Relaxed structures: Pm-3m NbRh3(100) on Cm B4C(010)

8 cells of NbRh3(100) on 3 of B4C(010), with [012] along [100]; the film is strained by +1.5% and −4.2% in the plane and +1.4% along its normal. The learned potential PET-MAD placed the film on the substrate, for up to three pairs of terminations. DFT then relaxed up to 6 Å on each side of the interface, with the rest of the substrate held and the rest of the film rigid, and the same atoms of each slab alone.

The interface (216 B, 54 C, 24 Nb and 72 Rh atoms), relaxed in r2SCAN+rVV10:
366
Lattice="-4.2107 7.6664 0 -10.9132 -7.6664 0 0 0 40.96" pbc="T T F"
B -13.189 0.155 6.62
B -8.148 0.155 6.62
B -3.107 0.155 6.62
B -9.268 -6 6.869
B -8.437 1.666 6.869
B -3.396 1.666 6.869
B -10.441 -7.148 7.249
B -9.61 0.518 7.249
B -4.569 0.518 7.249
B -13.008 -1.323 7.362
B -7.966 -1.323 7.362
B -2.925 -1.323 7.362
B -12.078 1.213 7.714
B -7.037 1.213 7.714
B -1.996 1.213 7.714
C -8.681 -5.173 8.014
C -7.85 2.494 8.014
C -2.809 2.494 8.014
C -10.808 0.466 8.106
C -5.767 0.466 8.106
C -0.726 0.466 8.106
B -8.012 -3.769 8.17
C -8.864 -2.376 8.166
C -3.822 -2.376 8.166
B -11.478 -1.01 8.159
B -6.437 -1.01 8.159
B -7.182 3.897 8.17
B -2.14 3.897 8.17
C -2.992 5.29 8.166
B -5.606 6.657 8.159
B -10.519 -2.452 8.279
B -5.477 -2.452 8.279
B -4.647 5.214 8.279
B -11.523 -3.641 9.043
B -6.482 -3.641 9.043
B -5.651 4.025 9.043
B -12.99 -1.131 9.115
B -7.948 -1.131 9.115
B -2.907 -1.131 9.115
B -10.9 -6.654 9.463
B -9.35 -5.713 9.454
B -10.07 1.012 9.463
B -5.028 1.012 9.463
B -8.519 1.953 9.454
B -3.478 1.953 9.454
B -12.992 -2.816 9.622
B -7.951 -2.816 9.622
B -11.523 -1.926 9.631
B -6.482 -1.926 9.631
B -7.12 4.85 9.622
B -5.651 5.741 9.631
B -10.898 -4.936 9.985
B -13.591 0.205 10.001
B -8.549 0.205 10.001
B -3.508 0.205 10.001
B -10.067 2.73 9.985
B -5.026 2.73 9.985
B -10.919 -7.652 10.91
B -9.344 -4.74 10.906
C -8.681 -3.299 10.949
C -10.805 -1.384 10.939
C -5.764 -1.384 10.939
B -10.089 0.014 10.91
B -5.047 0.014 10.91
B -12.58 1.423 10.89
B -7.539 1.423 10.89
B -2.498 1.423 10.89
C -10.943 1.492 10.89
C -5.902 1.492 10.89
C -0.86 1.492 10.89
B -8.513 2.927 10.906
B -3.472 2.927 10.906
C -7.85 4.367 10.949
C -2.809 4.367 10.949
C -4.933 6.282 10.939
B -9.756 -2.356 10.95
B -4.714 -2.356 10.95
B -3.884 5.31 10.95
B -10.883 -4.933 11.809
B -13.594 0.189 11.817
B -8.553 0.189 11.817
B -3.511 0.189 11.817
B -10.053 2.734 11.809
B -5.011 2.734 11.809
B -10.874 -6.65 12.345
B -9.377 -5.744 12.331
B -12.98 -2.817 12.268
B -7.939 -2.817 12.268
B -11.483 -1.911 12.282
B -6.441 -1.911 12.282
B -10.044 1.016 12.345
B -5.003 1.016 12.345
B -8.547 1.923 12.331
B -3.506 1.923 12.331
B -7.108 4.849 12.268
B -5.611 5.756 12.282
B -11.489 -3.645 12.796
B -6.447 -3.645 12.796
B -12.989 -1.1 12.804
B -7.947 -1.1 12.804
B -2.906 -1.1 12.804
B -5.617 4.022 12.796
C -8.718 -5.231 13.704
B -7.978 -3.835 13.704
B -10.486 -2.415 13.704
B -5.445 -2.415 13.704
C -8.833 -2.328 13.704
C -3.792 -2.328 13.704
B -11.45 -0.895 13.704
B -6.409 -0.895 13.704
B -1.368 -0.895 13.704
C -10.776 0.557 13.704
C -5.735 0.557 13.704
C -0.693 0.557 13.704
B -11.865 1.486 13.704
B -6.824 1.486 13.704
B -1.782 1.486 13.704
C -7.887 2.435 13.704
C -2.846 2.435 13.704
B -7.147 3.832 13.704
B -2.106 3.832 13.704
B -4.614 5.252 13.704
C -2.962 5.339 13.704
B -11.489 -3.645 14.613
B -6.447 -3.645 14.613
B -12.989 -1.1 14.605
B -7.947 -1.1 14.605
B -2.906 -1.1 14.605
B -5.617 4.022 14.613
B -10.874 -6.65 15.064
B -9.377 -5.744 15.078
B -12.98 -2.817 15.141
B -7.939 -2.817 15.141
B -11.483 -1.911 15.127
B -6.441 -1.911 15.127
B -10.044 1.016 15.064
B -5.003 1.016 15.064
B -8.547 1.923 15.078
B -3.506 1.923 15.078
B -7.108 4.849 15.141
B -5.611 5.756 15.127
B -10.883 -4.933 15.6
B -13.594 0.189 15.591
B -8.553 0.189 15.591
B -3.511 0.189 15.591
B -10.053 2.734 15.6
B -5.011 2.734 15.6
B -9.345 -4.728 16.5
C -8.671 -3.277 16.5
B -9.759 -2.347 16.5
B -4.718 -2.347 16.5
C -10.823 -1.398 16.5
C -5.782 -1.398 16.5
B -10.083 -0.002 16.5
B -5.042 -0.002 16.5
B -12.591 1.418 16.5
B -7.55 1.418 16.5
B -2.509 1.418 16.5
C -10.939 1.506 16.5
C -5.897 1.506 16.5
C -0.856 1.506 16.5
B -8.514 2.938 16.5
B -3.473 2.938 16.5
C -7.84 4.39 16.5
C -2.799 4.39 16.5
B -3.888 5.319 16.5
C -4.951 6.268 16.5
B -4.211 7.665 16.5
B -10.883 -4.933 17.4
B -13.594 0.189 17.409
B -8.553 0.189 17.409
B -3.511 0.189 17.409
B -10.053 2.734 17.4
B -5.011 2.734 17.4
B -10.874 -6.65 17.936
B -9.377 -5.744 17.923
B -12.98 -2.817 17.86
B -7.939 -2.817 17.86
B -11.483 -1.911 17.873
B -6.441 -1.911 17.873
B -10.044 1.016 17.936
B -5.003 1.016 17.936
B -8.547 1.923 17.923
B -3.506 1.923 17.923
B -7.108 4.849 17.86
B -5.611 5.756 17.873
B -11.489 -3.645 18.387
B -6.447 -3.645 18.387
B -12.989 -1.1 18.396
B -7.947 -1.1 18.396
B -2.906 -1.1 18.396
B -5.617 4.022 18.387
C -8.736 -5.24 19.337
B -13.007 -3.832 19.297
B -7.982 -3.835 19.306
B -10.482 -2.406 19.318
B -5.447 -2.414 19.314
C -8.834 -2.318 19.288
C -3.801 -2.328 19.297
B -11.46 -0.899 19.301
B -6.409 -0.904 19.299
B -1.373 -0.901 19.303
C -10.792 0.55 19.255
C -5.732 0.538 19.258
C -0.674 0.547 19.318
B -11.889 1.471 19.294
B -6.827 1.471 19.276
B -1.761 1.48 19.297
C -7.88 2.439 19.263
C -2.825 2.432 19.274
B -7.149 3.831 19.275
B -4.612 5.247 19.303
C -2.964 5.334 19.302
B -11.479 -3.636 20.225
B -6.46 -3.616 20.239
B -13.005 -1.105 20.215
B -7.948 -1.091 20.21
B -2.904 -1.114 20.229
B -5.629 4.023 20.191
B -10.073 1.024 20.585
B -4.981 0.979 20.581
B -8.57 1.926 20.591
B -3.493 1.914 20.625
B -10.874 -6.706 20.713
B -9.38 -5.778 20.731
B -12.988 -2.827 20.738
B -7.988 -2.783 20.723
B -6.431 -1.896 20.747
B -7.169 4.836 20.703
B -5.617 5.729 20.711
B -11.486 -1.875 20.753
B -5.034 2.695 21.117
B -10.908 -4.957 21.234
B -8.588 0.201 21.16
B -3.529 0.181 21.213
B -10.096 2.722 21.185
B -13.616 0.143 21.259
C -5.919 1.465 21.842
C -8.868 -3.231 21.919
B -7.484 1.424 21.852
C -11.003 1.483 21.917
B -2.456 1.455 21.949
C -0.897 1.512 22.033
B -9.356 -4.734 22.13
C -10.878 -1.262 22.15
B -10.08 0.1 22.07
B -5.031 0.061 22.117
B -12.585 1.389 22.114
B -8.538 2.856 22.067
B -3.53 2.93 22.074
C -7.845 4.336 22.057
C -2.817 4.381 22.053
C -4.995 6.219 22.062
C -5.775 -1.424 22.155
B -0.074 -0.047 22.183
B -10.001 -2.426 22.538
B -3.644 5.585 22.678
B -4.738 -2.482 22.779
B -9.982 2.178 22.909
B -5.027 2.333 22.861
B -10.921 -4.939 22.994
B -6.749 4.249 23.115
B -5.385 5.356 23.281
B -8.722 -3.318 23.419
B -13.04 -3.206 23.423
B -6.495 -1.818 23.422
B -11.732 -1.217 23.449
Rh -8.492 0.892 23.539
Rh -13.548 -0.191 23.622
Rh -3.493 1.029 23.671
B -5.369 3.814 23.968
Rh -0.669 1.118 24.246
Rh -11.07 -3.184 24.315
Rh -9.195 -5.172 24.356
B -5.4 -2.77 24.502
B -12.765 -1.86 24.748
Rh -9.354 -1.184 24.706
Rh -5.273 -0.61 24.684
Rh -11.305 0.74 24.674
Rh -6.159 2.146 24.704
Rh -7.418 -2.945 24.834
Rh -1.907 -1.001 24.763
Rh -2.258 2.949 24.828
Rh -3.884 5.075 24.767
Rh -9.716 2.818 24.852
Rh -7.667 4.532 24.877
Nb -11.061 -4.939 26.549
Rh -13.276 0.869 26.538
Rh -9.319 -3.024 26.649
Nb -11.229 -1.039 26.617
Nb -7.534 -0.973 26.593
Rh -9.438 0.844 26.601
Rh -1.984 0.93 26.639
Nb -4.044 2.823 26.578
Nb -4.197 6.822 26.636
Nb -7.299 -4.934 26.688
Rh -12.988 -2.881 26.68
Rh -5.487 -2.894 26.715
Nb -3.674 -1.027 26.684
Nb -7.676 2.71 26.743
Rh -5.865 4.757 26.692
Rh -5.703 0.816 26.821
Rh -10.965 -6.749 28.6
Rh -9.174 -4.885 28.615
Rh -11.162 -2.971 28.65
Rh -7.4 -2.952 28.595
Rh -9.386 -1.059 28.556
Rh -13.162 -1.028 28.616
Rh -1.793 -1.031 28.624
Rh -11.379 0.858 28.603
Rh -3.81 0.889 28.641
Rh -9.613 2.8 28.607
Rh -5.814 2.804 28.638
Rh -2.058 2.817 28.566
Rh -7.796 4.707 28.621
Rh -4.015 4.721 28.586
Rh -5.593 -1.059 28.675
Rh -7.612 0.857 28.665
Nb -11.057 -4.872 30.537
Nb -7.276 -4.872 30.537
Nb -11.272 -1.039 30.537
Nb -7.491 -1.039 30.537
Nb -3.71 -1.039 30.537
Nb -7.706 2.795 30.537
Nb -3.925 2.795 30.537
Nb -4.14 6.628 30.537
Rh -13.055 -2.956 30.572
Rh -9.274 -2.956 30.572
Rh -5.493 -2.956 30.572
Rh -13.27 0.877 30.572
Rh -9.489 0.877 30.572
Rh -5.708 0.877 30.572
Rh -1.927 0.877 30.572
Rh -5.923 4.71 30.572
Rh -10.95 -6.79 32.543
Rh -9.168 -4.872 32.541
Rh -11.164 -2.957 32.543
Rh -7.383 -2.957 32.543
Rh -13.164 -1.038 32.541
Rh -9.383 -1.038 32.541
Rh -5.602 -1.038 32.541
Rh -1.821 -1.038 32.541
Rh -11.379 0.876 32.543
Rh -7.598 0.876 32.543
Rh -3.817 0.876 32.543
Rh -9.598 2.795 32.541
Rh -5.817 2.795 32.541
Rh -2.036 2.795 32.541
Rh -7.813 4.71 32.543
Rh -4.032 4.71 32.543
Nb -11.054 -4.873 34.411
Nb -7.273 -4.873 34.411
Rh -13.056 -2.955 34.419
Rh -9.274 -2.955 34.419
Rh -5.494 -2.955 34.419
Nb -11.269 -1.04 34.411
Nb -7.488 -1.04 34.411
Nb -3.707 -1.04 34.411
Rh -13.27 0.878 34.419
Rh -9.489 0.878 34.419
Rh -5.708 0.878 34.419
Rh -1.927 0.878 34.419
Nb -7.703 2.794 34.411
Nb -3.922 2.794 34.411
Rh -5.923 4.712 34.419
Nb -4.137 6.627 34.411

The strained slab of Pm-3m NbRh3(100) alone (24 Nb and 72 Rh atoms), relaxed in r2SCAN+rVV10:
96
Lattice="-4.2107 7.6664 0 -10.9132 -7.6664 0 0 0 23.04" pbc="T T F"
Rh -11.267 -6.759 6.709
Rh -9.484 -4.843 6.716
Rh -11.481 -2.926 6.709
Rh -7.7 -2.926 6.709
Rh -13.479 -1.009 6.716
Rh -9.698 -1.009 6.716
Rh -5.918 -1.009 6.716
Rh -2.137 -1.009 6.716
Rh -11.696 0.907 6.709
Rh -7.915 0.907 6.709
Rh -4.134 0.907 6.709
Rh -9.913 2.824 6.716
Rh -6.132 2.824 6.716
Rh -2.351 2.824 6.716
Rh -8.13 4.74 6.709
Rh -4.349 4.74 6.709
Nb -11.374 -4.843 8.486
Nb -7.593 -4.843 8.486
Nb -11.589 -1.01 8.486
Nb -7.808 -1.01 8.486
Nb -4.027 -1.01 8.486
Nb -8.023 2.824 8.486
Nb -4.242 2.824 8.486
Nb -4.457 6.657 8.486
Rh -13.372 -2.926 8.585
Rh -9.591 -2.926 8.585
Rh -5.81 -2.926 8.585
Rh -13.587 0.907 8.585
Rh -9.806 0.907 8.585
Rh -6.025 0.907 8.585
Rh -2.244 0.907 8.585
Rh -6.24 4.741 8.585
Rh -11.267 -6.759 10.518
Rh -9.484 -4.843 10.521
Rh -11.482 -2.926 10.518
Rh -7.7 -2.926 10.518
Rh -13.479 -1.009 10.521
Rh -9.699 -1.009 10.521
Rh -5.918 -1.009 10.521
Rh -2.137 -1.009 10.521
Rh -11.696 0.907 10.518
Rh -7.915 0.907 10.518
Rh -4.134 0.907 10.518
Rh -9.913 2.824 10.521
Rh -6.133 2.824 10.521
Rh -2.352 2.824 10.521
Rh -8.13 4.74 10.518
Rh -4.349 4.74 10.518
Nb -11.374 -4.842 12.429
Nb -7.593 -4.842 12.429
Nb -11.589 -1.009 12.429
Nb -7.808 -1.009 12.429
Nb -4.027 -1.009 12.429
Nb -8.023 2.824 12.429
Nb -4.242 2.824 12.429
Nb -4.457 6.657 12.429
Rh -13.372 -2.926 12.464
Rh -9.591 -2.926 12.464
Rh -5.81 -2.926 12.464
Rh -13.587 0.907 12.464
Rh -9.806 0.907 12.464
Rh -6.025 0.907 12.464
Rh -2.244 0.907 12.464
Rh -6.24 4.74 12.464
Rh -11.266 -6.76 14.434
Rh -9.485 -4.842 14.433
Rh -11.481 -2.927 14.434
Rh -7.7 -2.927 14.434
Rh -13.481 -1.009 14.433
Rh -9.7 -1.009 14.433
Rh -5.919 -1.009 14.433
Rh -2.138 -1.009 14.433
Rh -11.696 0.906 14.434
Rh -7.915 0.906 14.434
Rh -4.134 0.906 14.434
Rh -9.915 2.825 14.433
Rh -6.134 2.825 14.433
Rh -2.353 2.825 14.433
Rh -8.13 4.739 14.434
Rh -4.349 4.739 14.434
Nb -11.371 -4.843 16.303
Nb -7.59 -4.843 16.303
Rh -13.372 -2.925 16.31
Rh -9.591 -2.925 16.31
Rh -5.811 -2.925 16.31
Nb -11.586 -1.01 16.303
Nb -7.805 -1.01 16.303
Nb -4.024 -1.01 16.303
Rh -13.587 0.908 16.31
Rh -9.806 0.908 16.31
Rh -6.025 0.908 16.31
Rh -2.244 0.908 16.31
Nb -8.02 2.823 16.303
Nb -4.239 2.823 16.303
Rh -6.24 4.741 16.31
Nb -4.454 6.656 16.303

The interface (216 B, 54 C, 24 Nb and 72 Rh atoms), relaxed in r2SCAN+rVV10:
366
Lattice="-4.2107 7.6664 0 -10.9132 -7.6664 0 0 0 40.96" pbc="T T F"
B -13.189 0.155 6.658
B -8.148 0.155 6.658
B -3.107 0.155 6.658
B -9.268 -6 6.906
B -8.437 1.666 6.906
B -3.396 1.666 6.906
B -10.441 -7.148 7.287
B -9.61 0.518 7.287
B -4.569 0.518 7.287
B -13.008 -1.323 7.4
B -7.966 -1.323 7.4
B -2.925 -1.323 7.4
B -12.078 1.213 7.751
B -7.037 1.213 7.751
B -1.996 1.213 7.751
C -8.681 -5.173 8.052
C -10.808 0.466 8.143
C -5.767 0.466 8.143
C -0.726 0.466 8.143
C -7.85 2.494 8.052
C -2.809 2.494 8.052
B -8.012 -3.769 8.207
C -8.864 -2.376 8.204
C -3.822 -2.376 8.204
B -11.478 -1.01 8.196
B -6.437 -1.01 8.196
B -7.182 3.897 8.207
B -2.14 3.897 8.207
C -2.992 5.29 8.204
B -5.606 6.657 8.196
B -10.519 -2.452 8.316
B -5.477 -2.452 8.316
B -4.647 5.214 8.316
B -11.523 -3.641 9.08
B -6.482 -3.641 9.08
B -5.651 4.025 9.08
B -12.99 -1.131 9.152
B -7.948 -1.131 9.152
B -2.907 -1.131 9.152
B -10.9 -6.654 9.501
B -9.35 -5.713 9.491
B -10.07 1.012 9.501
B -5.028 1.012 9.501
B -8.519 1.953 9.491
B -3.478 1.953 9.491
B -12.992 -2.816 9.659
B -7.951 -2.816 9.659
B -11.523 -1.926 9.668
B -6.482 -1.926 9.668
B -7.12 4.85 9.659
B -5.651 5.741 9.668
B -10.898 -4.936 10.022
B -13.591 0.205 10.038
B -8.549 0.205 10.038
B -3.508 0.205 10.038
B -10.067 2.73 10.022
B -5.026 2.73 10.022
B -10.919 -7.652 10.947
B -9.344 -4.74 10.944
B -10.089 0.014 10.947
B -5.047 0.014 10.947
B -12.58 1.423 10.927
B -7.539 1.423 10.927
B -2.498 1.423 10.927
C -10.943 1.492 10.928
C -5.902 1.492 10.928
C -0.86 1.492 10.928
B -8.513 2.927 10.944
B -3.472 2.927 10.944
C -8.681 -3.299 10.986
B -9.756 -2.356 10.988
B -4.714 -2.356 10.988
C -10.805 -1.384 10.976
C -5.764 -1.384 10.976
C -7.85 4.367 10.986
C -2.809 4.367 10.986
B -3.884 5.31 10.988
C -4.933 6.282 10.976
B -10.883 -4.933 11.846
B -10.053 2.734 11.846
B -5.011 2.734 11.846
B -13.594 0.189 11.855
B -8.553 0.189 11.855
B -3.511 0.189 11.855
B -12.98 -2.817 12.305
B -7.939 -2.817 12.305
B -11.483 -1.911 12.319
B -6.441 -1.911 12.319
B -7.108 4.849 12.305
B -5.611 5.756 12.319
B -10.874 -6.65 12.382
B -9.377 -5.744 12.368
B -10.044 1.016 12.382
B -5.003 1.016 12.382
B -8.547 1.923 12.368
B -3.506 1.923 12.368
B -11.489 -3.645 12.833
B -6.447 -3.645 12.833
B -12.989 -1.1 12.842
B -7.947 -1.1 12.842
B -2.906 -1.1 12.842
B -5.617 4.022 12.833
C -8.718 -5.231 13.742
B -7.978 -3.835 13.742
B -10.486 -2.415 13.742
B -5.445 -2.415 13.742
C -8.833 -2.328 13.742
C -3.792 -2.328 13.742
B -11.45 -0.895 13.742
B -6.409 -0.895 13.742
B -1.368 -0.895 13.742
C -10.776 0.557 13.742
C -5.735 0.557 13.742
C -0.693 0.557 13.742
B -11.865 1.486 13.742
B -6.824 1.486 13.742
B -1.782 1.486 13.742
C -7.887 2.435 13.742
C -2.846 2.435 13.742
B -7.147 3.832 13.742
B -2.106 3.832 13.742
B -4.614 5.252 13.742
C -2.962 5.339 13.742
B -12.989 -1.1 14.642
B -7.947 -1.1 14.642
B -2.906 -1.1 14.642
B -11.489 -3.645 14.65
B -6.447 -3.645 14.65
B -5.617 4.022 14.65
B -10.874 -6.65 15.101
B -9.377 -5.744 15.115
B -10.044 1.016 15.101
B -5.003 1.016 15.101
B -8.547 1.923 15.115
B -3.506 1.923 15.115
B -12.98 -2.817 15.178
B -7.939 -2.817 15.178
B -11.483 -1.911 15.164
B -6.441 -1.911 15.164
B -7.108 4.849 15.178
B -5.611 5.756 15.164
B -10.883 -4.933 15.637
B -13.594 0.189 15.629
B -8.553 0.189 15.629
B -3.511 0.189 15.629
B -10.053 2.734 15.637
B -5.011 2.734 15.637
B -9.345 -4.728 16.537
C -8.671 -3.277 16.537
B -9.759 -2.347 16.537
B -4.718 -2.347 16.537
C -10.823 -1.398 16.537
C -5.782 -1.398 16.537
B -10.083 -0.002 16.537
B -5.042 -0.002 16.537
B -12.591 1.418 16.537
B -7.55 1.418 16.537
B -2.509 1.418 16.537
C -10.939 1.506 16.537
C -5.897 1.506 16.537
C -0.856 1.506 16.537
B -8.514 2.938 16.537
B -3.473 2.938 16.537
C -7.84 4.39 16.537
C -2.799 4.39 16.537
B -3.888 5.319 16.537
C -4.951 6.268 16.537
B -4.211 7.665 16.537
B -10.883 -4.933 17.438
B -13.594 0.189 17.446
B -8.553 0.189 17.446
B -3.511 0.189 17.446
B -10.053 2.734 17.438
B -5.011 2.734 17.438
B -12.98 -2.817 17.897
B -7.939 -2.817 17.897
B -11.483 -1.911 17.911
B -6.441 -1.911 17.911
B -7.108 4.849 17.897
B -5.611 5.756 17.911
B -10.874 -6.65 17.974
B -9.377 -5.744 17.96
B -10.044 1.016 17.974
B -5.003 1.016 17.974
B -8.547 1.923 17.96
B -3.506 1.923 17.96
B -11.489 -3.645 18.424
B -6.447 -3.645 18.424
B -12.989 -1.1 18.433
B -7.947 -1.1 18.433
B -2.906 -1.1 18.433
B -5.617 4.022 18.424
C -8.727 -5.247 19.336
B -13.015 -3.831 19.319
B -7.985 -3.838 19.328
B -10.485 -2.412 19.332
C -8.834 -2.321 19.332
C -3.793 -2.336 19.34
B -11.455 -0.891 19.306
B -1.37 -0.908 19.34
C -5.701 0.539 19.336
C -10.762 0.553 19.331
B -11.858 1.48 19.347
B -6.802 1.462 19.348
B -1.761 1.471 19.34
C -2.82 2.429 19.326
B -7.139 3.818 19.321
B -4.607 5.257 19.334
C -2.964 5.344 19.313
B -5.439 -2.413 19.352
B -6.407 -0.901 19.359
C -0.682 0.529 19.351
C -7.872 2.41 19.361
B -11.503 -3.64 20.235
B -6.457 -3.624 20.237
B -12.994 -1.106 20.222
B -5.601 4.036 20.192
B -7.942 -1.093 20.296
B -2.898 -1.11 20.251
B -10.884 -6.738 20.743
B -9.405 -5.801 20.689
B -13.021 -2.811 20.735
B -11.486 -1.874 20.709
B -10.03 1.028 20.681
B -4.952 0.975 20.678
B -3.476 1.923 20.706
B -7.121 4.828 20.739
B -8 -2.823 20.756
B -6.391 -1.922 20.81
B -8.537 1.925 20.765
B -5.607 5.739 20.772
B -10.06 2.743 21.142
B -4.989 2.748 21.118
B -10.916 -4.992 21.181
B -13.573 0.152 21.291
B -3.455 0.196 21.288
B -8.559 0.182 21.351
C -5.939 1.519 21.934
C -8.932 -3.298 21.97
C -10.911 -1.207 22.02
C -10.991 1.581 21.978
C -2.883 4.433 22.029
B -9.409 -4.782 22.067
B -12.577 1.455 22.052
B -2.483 1.496 22.097
C -0.868 1.507 22.09
C -7.744 4.33 22.112
C -5.623 -1.414 22.244
B -5.016 0.043 22.19
B -10.163 0.124 22.171
B -7.547 1.393 22.151
B -8.586 2.965 22.18
B -3.517 3.002 22.167
C -5.059 6.226 22.198
B -15.049 -0.09 22.285
B -10.074 -2.434 22.591
B -3.753 5.487 22.734
B -4.363 -2.233 22.803
B -5.25 2.812 22.776
B -10.269 2.806 22.854
B -10.921 -5.048 22.977
B -6.875 -1.769 23.144
B -6.626 4.002 23.169
B -11.413 -3.494 23.325
B -12.995 -2.743 23.337
B -8.325 -2.553 23.271
B -11.545 -1.885 23.254
B -6.875 -3.505 23.43
B -5.443 1.25 23.456
B -5.345 5.433 23.598
Nb -12.891 -0.234 23.712
Nb -2.096 -0.129 23.658
Nb -8.547 -0.319 23.945
Rh -10.625 1.104 24.236
Nb -8.716 -4.791 24.258
Rh -3.505 1.781 24.265
Rh -10.862 -6.698 24.403
Nb -5.263 -0.672 24.613
Rh -7.162 1.534 24.642
Rh -7.341 5.351 24.706
Rh -10.19 -2.432 24.8
Nb -9.197 3.35 24.794
Rh -3.604 5.401 24.84
Nb -12.409 -4.364 25.004
Nb -5.39 3.485 24.955
Rh -7.107 -2.489 25.15
Rh -12.693 1.142 26.104
Rh -10.335 -4.566 26.472
Rh -9.074 1.437 26.549
Rh -12.461 -2.419 26.615
Rh -10.677 -0.549 26.648
Rh -7.092 -0.418 26.65
Rh -3.324 -0.44 26.584
Rh -5.253 1.432 26.566
Rh -6.866 -4.484 26.705
Rh -5.026 -2.461 26.678
Rh -14.586 -0.465 26.71
Rh -1.479 1.331 26.657
Rh -7.284 3.355 26.673
Rh -3.458 3.352 26.677
Rh -5.496 5.335 26.738
Rh -8.826 -2.47 26.931
Nb -12.447 -4.347 28.519
Rh -10.459 -6.244 28.58
Rh -6.878 -2.425 28.636
Nb -12.697 -0.502 28.569
Nb -8.936 -0.491 28.636
Nb -5.153 -0.465 28.57
Nb -1.343 -0.484 28.637
Rh -10.948 1.377 28.586
Rh -7.146 1.431 28.589
Rh -3.372 1.431 28.592
Nb -9.175 3.307 28.602
Nb -5.372 3.388 28.606
Rh -7.387 5.279 28.612
Rh -3.528 5.253 28.608
Nb -8.716 -4.35 28.674
Rh -10.732 -2.416 28.664
Rh -10.598 -4.332 30.547
Rh -6.817 -4.332 30.547
Rh -14.594 -0.499 30.547
Rh -10.813 -0.499 30.547
Rh -7.032 -0.499 30.547
Rh -3.251 -0.499 30.547
Rh -7.247 3.334 30.547
Rh -3.466 3.334 30.547
Rh -12.595 -2.417 30.554
Rh -8.814 -2.417 30.554
Rh -5.032 -2.417 30.554
Rh -12.809 1.416 30.554
Rh -9.028 1.416 30.554
Rh -5.247 1.416 30.554
Rh -1.466 1.416 30.554
Rh -5.462 5.25 30.554
Rh -10.489 -6.249 32.509
Rh -10.704 -2.416 32.509
Rh -6.923 -2.416 32.509
Rh -10.919 1.417 32.509
Rh -7.138 1.417 32.509
Rh -3.357 1.417 32.509
Rh -7.353 5.25 32.509
Rh -3.572 5.25 32.509
Nb -12.488 -4.334 32.55
Nb -8.707 -4.334 32.55
Nb -12.703 -0.501 32.55
Nb -8.922 -0.501 32.55
Nb -5.141 -0.501 32.55
Nb -1.36 -0.501 32.55
Nb -9.137 3.332 32.55
Nb -5.356 3.332 32.55
Rh -10.594 -4.334 34.341
Rh -6.813 -4.334 34.341
Rh -14.59 -0.501 34.341
Rh -10.809 -0.501 34.341
Rh -7.028 -0.501 34.341
Rh -3.247 -0.501 34.341
Rh -7.243 3.332 34.341
Rh -3.462 3.332 34.341
Rh -12.593 -2.416 34.35
Rh -8.812 -2.416 34.35
Rh -5.031 -2.416 34.35
Rh -12.808 1.417 34.35
Rh -9.027 1.417 34.35
Rh -5.246 1.417 34.35
Rh -1.465 1.417 34.35
Rh -5.461 5.25 34.35

The strained slab of Pm-3m NbRh3(100) alone (24 Nb and 72 Rh atoms), relaxed in r2SCAN+rVV10:
96
Lattice="-4.2107 7.6664 0 -10.9132 -7.6664 0 0 0 23.04" pbc="T T F"
Rh -10.443 -6.263 6.673
Rh -10.658 -2.43 6.673
Rh -6.877 -2.43 6.673
Rh -10.873 1.403 6.673
Rh -7.092 1.403 6.673
Rh -3.311 1.403 6.673
Rh -7.307 5.236 6.673
Rh -3.526 5.236 6.673
Nb -12.44 -4.349 6.779
Nb -8.659 -4.349 6.779
Nb -12.654 -0.516 6.779
Nb -8.873 -0.516 6.779
Nb -5.092 -0.516 6.779
Nb -1.311 -0.515 6.779
Nb -9.088 3.318 6.779
Nb -5.307 3.318 6.779
Rh -10.55 -4.348 8.599
Rh -6.769 -4.348 8.599
Rh -12.548 -2.431 8.594
Rh -8.767 -2.431 8.594
Rh -4.986 -2.431 8.594
Rh -14.546 -0.514 8.599
Rh -10.765 -0.514 8.599
Rh -6.984 -0.514 8.599
Rh -3.203 -0.514 8.599
Rh -12.763 1.402 8.594
Rh -8.982 1.402 8.594
Rh -5.201 1.402 8.594
Rh -1.42 1.402 8.594
Rh -7.199 3.319 8.599
Rh -3.418 3.319 8.599
Rh -5.416 5.235 8.594
Rh -10.442 -6.264 10.565
Nb -12.44 -4.348 10.603
Nb -8.659 -4.348 10.603
Rh -10.657 -2.431 10.565
Rh -6.876 -2.431 10.565
Nb -12.655 -0.515 10.603
Nb -8.874 -0.515 10.603
Nb -5.093 -0.515 10.603
Nb -1.312 -0.515 10.603
Rh -10.872 1.402 10.565
Rh -7.091 1.402 10.565
Rh -3.31 1.402 10.565
Nb -9.089 3.319 10.603
Nb -5.308 3.319 10.603
Rh -7.306 5.235 10.565
Rh -3.525 5.235 10.565
Rh -10.551 -4.347 12.508
Rh -6.77 -4.347 12.508
Rh -12.547 -2.432 12.514
Rh -8.766 -2.432 12.514
Rh -4.985 -2.432 12.514
Rh -14.546 -0.514 12.508
Rh -10.766 -0.514 12.508
Rh -6.985 -0.514 12.508
Rh -3.204 -0.514 12.508
Rh -12.762 1.401 12.514
Rh -8.981 1.401 12.514
Rh -5.2 1.401 12.514
Rh -1.419 1.401 12.514
Rh -7.199 3.319 12.508
Rh -3.419 3.319 12.508
Rh -5.415 5.235 12.514
Rh -10.442 -6.264 14.469
Nb -12.441 -4.349 14.511
Nb -8.66 -4.349 14.511
Rh -10.657 -2.431 14.469
Rh -6.876 -2.431 14.469
Nb -12.656 -0.516 14.511
Nb -8.875 -0.516 14.511
Nb -5.094 -0.516 14.511
Nb -1.313 -0.516 14.511
Rh -10.872 1.402 14.469
Rh -7.091 1.402 14.469
Rh -3.31 1.402 14.469
Nb -9.089 3.317 14.511
Nb -5.309 3.317 14.511
Rh -7.306 5.236 14.469
Rh -3.525 5.236 14.469
Rh -10.547 -4.349 16.301
Rh -6.766 -4.349 16.301
Rh -12.546 -2.431 16.31
Rh -8.765 -2.431 16.31
Rh -4.984 -2.431 16.31
Rh -14.542 -0.516 16.301
Rh -10.761 -0.516 16.301
Rh -6.98 -0.516 16.301
Rh -3.199 -0.516 16.301
Rh -12.761 1.402 16.31
Rh -8.98 1.402 16.31
Rh -5.199 1.402 16.31
Rh -1.418 1.402 16.31
Rh -7.195 3.317 16.301
Rh -3.414 3.317 16.301
Rh -5.414 5.236 16.31
